Relaxed structures: P4/mmm Ba2Nb5O9(001) on F-43m InSb(100)

5 cells of Ba2Nb5O9(001) on 4 of InSb(100), with [2-10] along [01-1]; the film is strained by −0.9% and −0.9% in the plane and +0.8% along its normal. The learned potential PET-MAD placed the film on the substrate, for up to three pairs of terminations. DFT then relaxed up to 6 Å on each side of the interface, with the rest of the substrate held and the rest of the film rigid, and the same atoms of each slab alone.

The interface (10 Ba, 28 In, 25 Nb, 45 O and 28 Sb atoms), relaxed in r2SCAN+rVV10:
136
Lattice="0 9.2313 0 -9.2313 0 0 0 0 48" pbc="T T F"
Sb -4.215 2.307 7.441
Sb -0.364 2.307 7.439
Sb -8.83 6.923 7.441
Sb -4.979 6.922 7.439
In -6.904 2.287 7.464
In -2.288 6.902 7.464
In -9.229 4.613 9.134
In -4.61 4.614 9.136
In -9.226 9.23 9.136
In -4.613 9.229 9.134
Sb -6.919 0.013 10.793
Sb -6.92 4.602 10.79
Sb -2.303 4.629 10.793
Sb -2.304 9.218 10.79
In -6.923 2.308 12.406
In -2.308 2.308 12.406
In -6.923 6.923 12.406
In -2.308 6.923 12.406
Sb -4.616 2.308 14.038
Sb 0 2.308 14.038
Sb -4.616 6.923 14.038
Sb 0 6.923 14.038
In -4.616 0 15.67
In 0 0 15.67
In -4.616 4.616 15.67
In 0 4.616 15.67
Sb -6.923 0 17.302
Sb -2.308 0 17.302
Sb -6.923 4.616 17.302
Sb -2.308 4.616 17.302
In -6.923 2.308 18.934
In -2.308 2.308 18.934
In -6.923 6.923 18.934
In -2.308 6.923 18.934
Sb -4.616 2.308 20.566
Sb 0 2.308 20.566
Sb -4.616 6.923 20.566
Sb 0 6.923 20.566
In -4.616 0 22.198
In 0 0 22.198
In -4.616 4.616 22.198
In 0 4.616 22.198
Sb -2.321 0.011 23.791
Sb -6.939 4.662 23.815
Sb -2.282 4.586 23.876
Sb -6.893 9.216 23.86
In -2.225 2.223 25.535
In -6.983 2.381 25.461
In -2.263 6.986 25.454
In -7.014 6.881 25.579
In -5.07 0.037 26.945
Sb -4.579 2.784 27.174
Sb -4.54 6.516 27.177
Sb -0.038 7.316 27.233
Sb -9.153 2.132 27.259
In -1.289 4.687 27.473
Ba -1.275 0.304 30.294
Ba -6.859 2.208 30.361
Ba -3.218 4.069 30.438
Ba -8.674 5.881 30.47
Ba -4.999 7.729 30.535
O -4.045 1.195 30.58
O -0.385 3.207 30.59
O -5.976 4.954 30.584
O -2.253 6.87 30.587
O -7.715 8.702 30.572
O -5.922 0.369 32.523
O -8.705 1.285 32.477
Nb -4.069 1.277 32.477
O -2.234 2.21 32.497
O -5.004 3.118 32.482
Nb -0.397 3.121 32.475
O -7.77 4.038 32.534
Nb -5.937 4.959 32.489
O -1.31 4.989 32.519
O -4.082 5.892 32.495
O -6.852 6.821 32.51
Nb -2.224 6.825 32.482
O -0.378 7.752 32.482
Nb -7.772 8.681 32.475
O -3.155 8.663 32.55
O -4.071 1.294 34.503
O -0.392 3.13 34.504
O -5.917 4.971 34.502
O -2.225 6.825 34.506
O -7.774 8.68 34.496
Ba -1.31 0.362 34.554
Ba -6.846 2.204 34.557
Ba -3.15 4.054 34.562
Ba -8.694 5.899 34.563
Ba -4.998 7.749 34.567
O -5.921 0.364 36.533
O -8.689 1.287 36.532
O -2.228 2.21 36.533
O -4.996 3.133 36.532
O -7.767 4.056 36.533
O -1.304 4.979 36.532
O -4.074 5.902 36.533
O -6.843 6.825 36.532
O -0.382 7.749 36.533
O -3.15 8.672 36.532
Nb -4.073 1.287 36.633
Nb -0.381 3.133 36.633
Nb -5.919 4.98 36.633
Nb -2.227 6.826 36.633
Nb -7.766 8.672 36.633
O -1.305 0.362 38.586
O -6.843 2.208 38.586
O -3.151 4.055 38.586
O -8.69 5.901 38.586
O -4.997 7.747 38.586
Nb -5.918 0.364 38.707
Nb -8.685 1.28 38.706
Nb -2.226 2.211 38.707
Nb -4.992 3.126 38.706
Nb -7.765 4.057 38.707
Nb -1.3 4.972 38.706
Nb -4.072 5.903 38.707
Nb -6.839 6.819 38.706
Nb -0.38 7.749 38.707
Nb -3.146 8.665 38.706
Nb -4.071 1.294 40.654
Nb -0.378 3.14 40.654
Nb -5.917 4.986 40.654
Nb -2.224 6.833 40.654
Nb -7.763 8.679 40.654
O -5.921 0.367 40.769
O -8.689 1.29 40.771
O -2.228 2.213 40.769
O -4.996 3.136 40.771
O -7.767 4.059 40.769
O -1.304 4.982 40.771
O -4.074 5.905 40.769
O -6.843 6.828 40.771
O -0.382 7.752 40.769
O -3.15 8.675 40.771

The strained slab of P4/mmm Ba2Nb5O9(001) alone (10 Ba, 25 Nb and 45 O atoms), relaxed in r2SCAN+rVV10:
80
Lattice="0 9.2313 0 -9.2313 0 0 0 0 24" pbc="T T F"
Ba -1.194 0.41 6.936
O -3.966 1.331 6.9
Ba -6.733 2.256 6.936
O -0.274 3.177 6.9
Ba -3.041 4.103 6.936
O -5.812 5.024 6.9
Ba -8.579 5.949 6.936
O -2.12 6.87 6.9
Ba -4.887 7.795 6.936
O -7.659 8.716 6.9
O -5.811 0.409 8.846
O -8.58 1.332 8.846
O -2.119 2.255 8.846
O -4.888 3.178 8.846
O -7.658 4.101 8.846
O -1.195 5.025 8.846
O -3.965 5.948 8.846
O -6.734 6.871 8.846
O -0.273 7.794 8.846
O -3.042 8.717 8.846
Nb -3.965 1.332 8.862
Nb -0.272 3.179 8.862
Nb -5.811 5.025 8.862
Nb -2.119 6.871 8.862
Nb -7.657 8.717 8.862
O -3.966 1.332 10.851
O -0.273 3.178 10.851
O -5.812 5.025 10.851
O -2.119 6.871 10.851
O -7.658 8.717 10.851
Ba -1.195 0.408 11.003
Ba -6.734 2.255 11.003
Ba -3.041 4.101 11.003
Ba -8.58 5.947 11.003
Ba -4.888 7.793 11.003
O -5.812 0.408 12.897
O -8.58 1.331 12.896
O -2.119 2.254 12.897
O -4.888 3.177 12.896
O -7.658 4.101 12.897
O -1.195 5.024 12.896
O -3.966 5.947 12.897
O -6.734 6.87 12.896
O -0.273 7.793 12.897
O -3.041 8.716 12.896
Nb -3.964 1.331 12.996
Nb -0.272 3.178 12.996
Nb -5.811 5.024 12.996
Nb -2.118 6.87 12.996
Nb -7.657 8.716 12.996
O -1.196 0.406 14.95
O -6.735 2.253 14.95
O -3.042 4.099 14.95
O -8.581 5.945 14.95
O -4.888 7.792 14.95
Nb -5.81 0.409 15.072
Nb -8.576 1.324 15.07
Nb -2.117 2.255 15.072
Nb -4.884 3.171 15.07
Nb -7.656 4.101 15.072
Nb -1.191 5.017 15.07
Nb -3.963 5.948 15.072
Nb -6.73 6.863 15.07
Nb -0.271 7.794 15.072
Nb -3.037 8.709 15.07
Nb -3.962 1.338 17.018
Nb -0.269 3.184 17.018
Nb -5.808 5.031 17.018
Nb -2.116 6.877 17.018
Nb -7.654 8.723 17.018
O -5.812 0.411 17.133
O -8.58 1.334 17.135
O -2.119 2.257 17.133
O -4.888 3.18 17.135
O -7.658 4.104 17.133
O -1.195 5.026 17.135
O -3.966 5.95 17.133
O -6.734 6.873 17.135
O -0.273 7.796 17.133
O -3.041 8.719 17.135

The interface (10 Ba, 28 In, 25 Nb, 45 O and 28 Sb atoms), relaxed in r2SCAN+rVV10:
136
Lattice="0 9.2313 0 -9.2313 0 0 0 0 46.08" pbc="T T F"
In -6.904 2.287 6.628
Sb -4.215 2.307 6.605
Sb -0.364 2.307 6.603
Sb -8.83 6.923 6.605
Sb -4.979 6.922 6.603
In -2.288 6.902 6.628
In -9.229 4.613 8.298
In -4.61 4.614 8.3
In -9.226 9.23 8.3
In -4.613 9.229 8.298
Sb -6.919 0.013 9.957
Sb -6.92 4.602 9.954
Sb -2.303 4.629 9.957
Sb -2.304 9.218 9.954
In -6.923 2.308 11.57
In -2.308 2.308 11.57
In -6.923 6.923 11.57
In -2.308 6.923 11.57
Sb -4.616 2.308 13.202
Sb 0 2.308 13.202
Sb -4.616 6.923 13.202
Sb 0 6.923 13.202
In -4.616 0 14.834
In 0 0 14.834
In -4.616 4.616 14.834
In 0 4.616 14.834
Sb -6.923 0 16.466
Sb -2.308 0 16.466
Sb -6.923 4.616 16.466
Sb -2.308 4.616 16.466
In -6.923 2.308 18.098
In -2.308 2.308 18.098
In -6.923 6.923 18.098
In -2.308 6.923 18.098
Sb -4.616 2.308 19.729
Sb 0 2.308 19.729
Sb -4.616 6.923 19.729
Sb 0 6.923 19.729
In -4.616 0 21.361
In 0 0 21.361
In -4.616 4.616 21.361
In 0 4.616 21.361
Sb -2.322 0.026 23.011
Sb -2.288 4.578 22.98
Sb -6.943 4.654 22.982
Sb -6.91 9.206 23.011
In -6.821 2.33 24.579
In -2.412 6.901 24.578
In -2.279 2.317 24.708
In -6.955 6.917 24.71
Sb -9.057 1.9 26.326
Sb -0.178 7.346 26.324
Sb -4.584 2.74 26.35
Sb -4.648 6.486 26.351
In -0.003 4.623 26.775
In -4.598 9.228 26.911
O -6.47 3.691 29.241
O -0.008 4.624 29.194
O -2.773 5.558 29.241
O -4.623 0.007 29.255
O -7.391 0.896 29.287
Nb -2.746 0.971 29.337
O -0.938 1.861 29.326
Nb -8.3 2.712 29.289
O -3.664 2.793 29.316
Nb -4.622 4.627 29.261
O -5.58 6.458 29.315
Nb -0.943 6.539 29.289
O -8.307 7.389 29.327
Nb -6.499 8.282 29.339
O -1.854 8.353 29.286
Nb -4.622 0.009 31.326
Nb -7.39 0.932 31.344
Nb -3.702 2.789 31.347
Nb -6.463 3.701 31.301
Nb -0.006 4.624 31.279
Nb -2.781 5.55 31.301
Nb -5.542 6.46 31.346
Nb -1.854 8.316 31.343
O -0.007 0.009 31.427
O -5.543 1.855 31.401
Nb -0.922 1.861 31.362
O -1.849 3.709 31.401
O -7.395 5.54 31.401
Nb -8.322 7.389 31.363
O -3.702 7.395 31.401
Nb -2.775 0.935 33.377
Nb -8.312 2.786 33.369
Nb -4.623 4.625 33.372
O -0.006 4.625 33.444
Nb -0.933 6.463 33.369
Nb -6.47 8.315 33.377
O -4.622 0.009 33.47
O -7.387 0.936 33.489
O -0.929 1.863 33.503
O -3.7 2.781 33.496
O -6.469 3.705 33.467
O -2.777 5.545 33.467
O -5.544 6.469 33.495
O -8.316 7.386 33.504
O -1.857 8.314 33.488
Ba -0.004 0.01 35.381
Ba -5.543 1.856 35.381
Ba -1.85 3.702 35.381
Ba -7.389 5.549 35.381
Ba -3.697 7.395 35.381
O -2.779 0.93 35.529
O -8.318 2.776 35.529
O -4.625 4.623 35.529
O -0.933 6.469 35.529
O -6.472 8.315 35.529
O -4.624 0.009 37.529
O -7.392 0.932 37.529
Nb -2.776 0.933 37.51
O -0.932 1.855 37.529
Nb -8.315 2.779 37.51
O -3.7 2.778 37.529
O -6.471 3.701 37.529
Nb -4.623 4.625 37.51
O -0.007 4.625 37.529
O -2.778 5.548 37.529
O -5.546 6.471 37.529
Nb -0.93 6.471 37.51
O -8.317 7.394 37.529
Nb -6.469 8.318 37.51
O -1.853 8.317 37.529
Ba -0.001 0.012 39.395
Ba -5.54 1.859 39.395
Ba -1.848 3.705 39.395
Ba -7.386 5.551 39.395
Ba -3.694 7.397 39.395
O -2.781 0.926 39.503
O -8.32 2.772 39.503
O -4.627 4.618 39.503
O -0.935 6.465 39.503
O -6.474 8.311 39.503

The strained slab of P4/mmm Ba2Nb5O9(001) alone (10 Ba, 25 Nb and 45 O atoms), relaxed in r2SCAN+rVV10:
80
Lattice="0 9.2313 0 -9.2313 0 0 0 0 24" pbc="T T F"
O -4.624 0.012 6.903
O -7.393 0.935 6.903
O -0.932 1.858 6.903
O -3.701 2.781 6.903
O -6.47 3.704 6.903
O -0.008 4.627 6.903
O -2.778 5.551 6.903
O -5.547 6.473 6.903
O -8.317 7.397 6.903
O -1.854 8.32 6.903
Nb -2.777 0.935 6.997
Nb -8.316 2.781 6.997
Nb -4.623 4.627 6.997
Nb -0.931 6.473 6.997
Nb -6.47 8.319 6.997
Nb -4.624 0.011 8.957
O -0.008 0.012 9.048
Nb -7.394 0.935 8.957
O -5.547 1.858 9.048
Nb -0.931 1.858 8.957
Nb -3.7 2.78 8.958
Nb -6.471 3.704 8.958
O -1.855 3.704 9.048
Nb -0.008 4.627 8.958
O -7.393 5.55 9.048
Nb -2.777 5.551 8.958
Nb -5.548 6.474 8.958
Nb -8.316 7.397 8.958
O -3.701 7.397 9.048
Nb -1.855 8.32 8.958
Nb -2.778 0.934 11.013
Nb -8.317 2.78 11.013
Nb -4.624 4.627 11.013
Nb -0.932 6.473 11.013
Nb -6.471 8.319 11.013
O -4.624 0.011 11.111
O -7.393 0.935 11.111
O -0.932 1.857 11.111
O -3.7 2.781 11.111
O -6.471 3.704 11.111
O -0.008 4.627 11.111
O -2.778 5.55 11.111
O -5.547 6.473 11.111
O -8.317 7.396 11.111
O -1.854 8.32 11.111
Ba -0.006 0.012 13.009
Ba -5.545 1.859 13.009
Ba -1.852 3.705 13.009
Ba -7.391 5.551 13.009
Ba -3.699 7.397 13.009
O -2.781 0.933 13.157
O -8.32 2.779 13.157
O -4.627 4.625 13.157
O -0.935 6.471 13.157
O -6.473 8.318 13.157
Nb -2.778 0.935 15.138
Nb -8.317 2.781 15.138
Nb -4.625 4.628 15.138
Nb -0.932 6.474 15.138
Nb -6.471 8.32 15.138
O -4.626 0.011 15.157
O -7.394 0.934 15.157
O -0.934 1.857 15.157
O -3.701 2.781 15.157
O -6.472 3.704 15.157
O -0.009 4.627 15.157
O -2.78 5.55 15.157
O -5.548 6.473 15.157
O -8.319 7.396 15.157
O -1.855 8.319 15.157
Ba -0.003 0.015 17.023
Ba -5.542 1.861 17.023
Ba -1.849 3.707 17.023
Ba -7.388 5.553 17.023
Ba -3.696 7.4 17.023
O -2.783 0.928 17.131
O -8.322 2.775 17.131
O -4.629 4.621 17.131
O -0.937 6.467 17.131
O -6.476 8.313 17.131

The interface (10 Ba, 28 In, 25 Nb, 45 O and 28 Sb atoms), relaxed in r2SCAN+rVV10:
136
Lattice="0 9.2313 0 -9.2313 0 0 0 0 50.4" pbc="T T F"
Sb -9.226 2.305 6.904
Sb -4.61 6.92 6.904
In -9.227 0.554 9.012
In -9.225 4.045 9.016
In -4.611 5.17 9.012
In -4.609 8.661 9.016
Sb -6.917 0.003 10.54
Sb -2.305 0.004 10.542
Sb -6.92 4.62 10.542
Sb -2.301 4.619 10.54
In -6.903 2.314 12.201
In -2.329 2.313 12.199
In -6.944 6.929 12.199
In -2.288 6.929 12.201
Sb -4.616 2.308 13.823
Sb 0 2.308 13.823
Sb -4.616 6.923 13.823
Sb 0 6.923 13.823
In -4.616 0 15.455
In 0 0 15.455
In -4.616 4.616 15.455
In 0 4.616 15.455
Sb -6.923 0 17.087
Sb -2.308 0 17.087
Sb -6.923 4.616 17.087
Sb -2.308 4.616 17.087
In -6.923 2.308 18.718
In -2.308 2.308 18.718
In -6.923 6.923 18.718
In -2.308 6.923 18.718
Sb -4.616 2.308 20.35
Sb 0 2.308 20.35
Sb -4.616 6.923 20.35
Sb 0 6.923 20.35
In -4.616 0 21.982
In 0 0 21.982
In -4.616 4.616 21.982
In 0 4.616 21.982
Sb -6.923 0 23.614
Sb -2.308 0 23.614
Sb -6.923 4.616 23.614
Sb -2.308 4.616 23.614
In -6.999 6.902 25.236
In -2.223 6.945 25.237
In -6.971 2.333 25.272
In -2.251 2.283 25.276
Sb -4.612 6.921 26.728
Sb -4.615 2.297 26.848
Sb -9.224 2.304 27.019
Sb -9.226 6.933 26.981
In -5.371 9.179 28.134
In -3.929 4.652 28.152
In -0.828 4.634 28.418
In -8.427 9.218 28.467
Sb -2.643 4.879 30.565
Sb -6.577 8.9 30.589
Ba -4.648 2.216 33.05
Ba -6.503 6.002 33.116
Ba -2.782 7.667 33.116
Ba -8.422 0.397 33.264
O -1.892 1.214 33.308
O -7.399 3.227 33.309
Ba -0.873 4.03 33.266
O -0.022 6.832 33.319
O -3.956 5.037 33.357
O -5.329 8.609 33.36
O -6.479 1.294 35.182
Nb -1.905 1.28 35.224
O -0.028 2.214 35.221
Nb -7.384 3.15 35.222
O -2.808 3.136 35.19
Nb -3.743 4.98 35.234
O -1.886 5.894 35.199
Nb -0.028 6.83 35.222
O -7.401 7.767 35.203
Nb -5.546 8.681 35.236
O -3.713 0.388 35.322
O -5.575 4.042 35.323
O -8.322 4.997 35.268
O -4.644 6.829 35.344
O -0.968 8.664 35.265
O -1.857 1.316 37.24
O -7.43 3.112 37.24
O -0.029 6.831 37.238
Ba -8.34 0.374 37.315
Ba -4.643 2.215 37.314
Ba -0.947 4.054 37.315
O -3.703 4.962 37.254
Ba -6.489 5.91 37.309
Ba -2.798 7.748 37.309
O -5.583 8.699 37.254
O -3.721 0.367 39.279
O -6.489 1.29 39.277
O -0.028 2.213 39.279
O -2.797 3.137 39.277
O -5.567 4.06 39.279
O -8.335 4.983 39.277
O -1.875 5.906 39.279
O -4.643 6.829 39.277
O -7.413 7.752 39.279
O -0.95 8.675 39.277
Nb -1.873 1.291 39.378
Nb -7.412 3.137 39.378
Nb -3.72 4.983 39.378
Nb -0.027 6.83 39.378
Nb -5.566 8.676 39.378
O -8.336 0.366 41.332
O -4.644 2.212 41.332
O -0.951 4.058 41.332
O -6.49 5.904 41.332
O -2.797 7.751 41.332
Nb -3.719 0.368 41.453
Nb -6.485 1.284 41.452
Nb -0.026 2.214 41.453
Nb -2.793 3.13 41.452
Nb -5.565 4.06 41.453
Nb -8.332 4.976 41.452
Nb -1.872 5.907 41.453
Nb -4.639 6.822 41.452
Nb -7.411 7.753 41.453
Nb -0.946 8.669 41.452
Nb -1.871 1.298 43.4
Nb -7.41 3.144 43.4
Nb -3.717 4.99 43.4
Nb -0.025 6.836 43.4
Nb -5.564 8.683 43.4
O -3.721 0.37 43.515
O -6.489 1.293 43.517
O -0.028 2.217 43.515
O -2.797 3.139 43.517
O -5.567 4.063 43.515
O -8.335 4.986 43.517
O -1.875 5.909 43.515
O -4.643 6.832 43.517
O -7.413 7.755 43.515
O -0.95 8.678 43.517
